Relaxed crystal structures

TlLa15O24 (R-3), relaxed in r2SCAN:
{"group": "R-3", "cell": {"a": 15.984, "c": 9.863}, "sites": [["Tl", "3a", 0, 0, 0], ["La", "9e", 0.5, 0, 0], ["La", "18f", 0.1014, 0.1749, 0.6488], ["La", "18f", 0.7722, 0.011, 0.9809], ["O", "18f", 0.9194, 0.07, 0.1117], ["O", "18f", 0.1689, 0.5973, 0.0626], ["O", "18f", 0.5162, 0.994, 0.7524], ["O", "18f", 0.3981, 0.3326, 0.0775]]}

La15AuO24 (P-1), relaxed in r2SCAN:
{"group": "P-1", "cell": {"a": 9.916, "b": 9.672, "c": 9.771, "alpha": 107.62, "beta": 109.25, "gamma": 110.97}, "sites": [["Au", "1a", 0, 0, 0], ["La", "1g", 0, 0.5, 0.5], ["La", "1f", 0.5, 0, 0.5], ["La", "1e", 0.5, 0.5, 0], ["La", "2i", 0.7524, 0.7255, 0.4765], ["La", "2i", 0.4658, 0.7465, 0.7203], ["La", "2i", 0.7213, 0.477, 0.7492], ["La", "2i", 0.7423, 0.2111, 0.969], ["La", "2i", 0.9695, 0.7544, 0.2156], ["La", "2i", 0.2252, 0.9711, 0.7528], ["O", "2i", 0.0214, 0.2317, 0.0392], ["O", "2i", 0.0352, 0.0355, 0.2321], ["O", "2i", 0.3276, 0.0451, 0.0231], ["O", "2i", 0.2261, 0.4852, 0.461], ["O", "2i", 0.4649, 0.2335, 0.4937], ["O", "2i", 0.4948, 0.4719, 0.2386], ["O", "2i", 0.2646, 0.2332, 0.7601], ["O", "2i", 0.7684, 0.2826, 0.2382], ["O", "2i", 0.2234, 0.7507, 0.2618], ["O", "2i", 0.4694, 0.0121, 0.7331], ["O", "2i", 0.7441, 0.4791, 0.0089], ["O", "2i", 0.0095, 0.7515, 0.472]]}

La3AgO6 (P2/m), relaxed in HSEsol:
{"group": "P2/m", "cell": {"a": 6.892, "b": 5.686, "c": 3.937, "beta": 104.09}, "sites": [["Ag", "1a", 0, 0, 0], ["La", "1d", 0.5, 0, 0], ["La", "2n", 0.2254, 0.5, 0.3862], ["O", "4o", 0.1662, 0.2476, -0.1361], ["O", "2l", 0.5, 0.2539, 0.5]]}

La15AuO24 (I4/m), relaxed in HSEsol:
{"group": "I4/m", "cell": {"a": 11.808, "c": 9.477}, "sites": [["La", "2a", 0, 0, 0], ["La", "4c", 0, 0.5, 0], ["La", "8h", 0.213, 0.2443, 0], ["La", "16i", 0.0123, 0.2399, 0.2943], ["Au", "2b", 0, 0, 0.5], ["O", "8h", 0.1694, 0.6014, 0], ["O", "8h", 0.3595, 0.4081, 0], ["O", "16i", 0.1142, 0.3738, 0.156], ["O", "16i", 0.1193, 0.8691, 0.1585]]}

La15AgO24 (I4/m), relaxed in r2SCAN:
{"group": "I4/m", "cell": {"a": 11.928, "c": 9.558}, "sites": [["La", "2a", 0, 0, 0], ["La", "4c", 0, 0.5, 0], ["La", "8h", 0.213, 0.2439, 0], ["La", "16i", 0.0123, 0.2401, 0.2946], ["Ag", "2b", 0, 0, 0.5], ["O", "8h", 0.1682, 0.602, 0], ["O", "8h", 0.3592, 0.4072, 0], ["O", "16i", 0.1145, 0.3737, 0.1564], ["O", "16i", 0.1192, 0.8691, 0.1586]]}

La15CuO24 (I4/m), relaxed in HSEsol:
{"group": "I4/m", "cell": {"a": 11.765, "c": 9.454}, "sites": [["La", "2a", 0, 0, 0], ["La", "4c", 0, 0.5, 0], ["La", "8h", 0.213, 0.2443, 0], ["La", "16i", 0.013, 0.2376, 0.2967], ["Cu", "2b", 0, 0, 0.5], ["O", "8h", 0.1697, 0.6014, 0], ["O", "8h", 0.3719, 0.4109, 0], ["O", "16i", 0.1155, 0.3734, 0.1564], ["O", "16i", 0.119, 0.8691, 0.158]]}

La15CuO24 (C2), relaxed in HSEsol:
{"group": "C2", "cell": {"a": 15.664, "b": 11.412, "c": 11.127, "beta": 134.47}, "sites": [["Cu", "2a", 0, -0.0054, 0], ["La", "2a", 0, 0.5846, 0], ["La", "2b", 0, 0.1389, 0.5], ["La", "2b", 0, 0.6409, 0.5], ["La", "4c", 0.0303, 0.3685, 0.2815], ["La", "4c", 0.0295, 0.8551, 0.7787], ["La", "4c", 0.2387, 0.1167, 0.4495], ["La", "4c", 0.2414, 0.1121, 0.9711], ["La", "4c", 0.2481, 0.3555, 0.7496], ["La", "4c", 0.2467, 0.3662, 0.2476], ["O", "4c", 0.1063, 0.9914, 0.7153], ["O", "4c", 0.107, 0.9667, 0.2289], ["O", "4c", 0.1157, 0.7289, 0.0101], ["O", "4c", 0.1187, 0.4919, 0.5235], ["O", "4c", 0.1207, 0.7598, 0.479], ["O", "4c", 0.1216, 0.2571, 0.7626], ["O", "4c", 0.1206, 0.2532, 0.2343], ["O", "4c", 0.1263, 0.4696, 0.9807], ["O", "4c", 0.1256, 0.995, 0.0139], ["O", "4c", 0.1475, 0.2248, 0.5208], ["O", "4c", 0.1507, 0.5098, 0.2812], ["O", "4c", 0.15, 0.722, 0.7762]]}
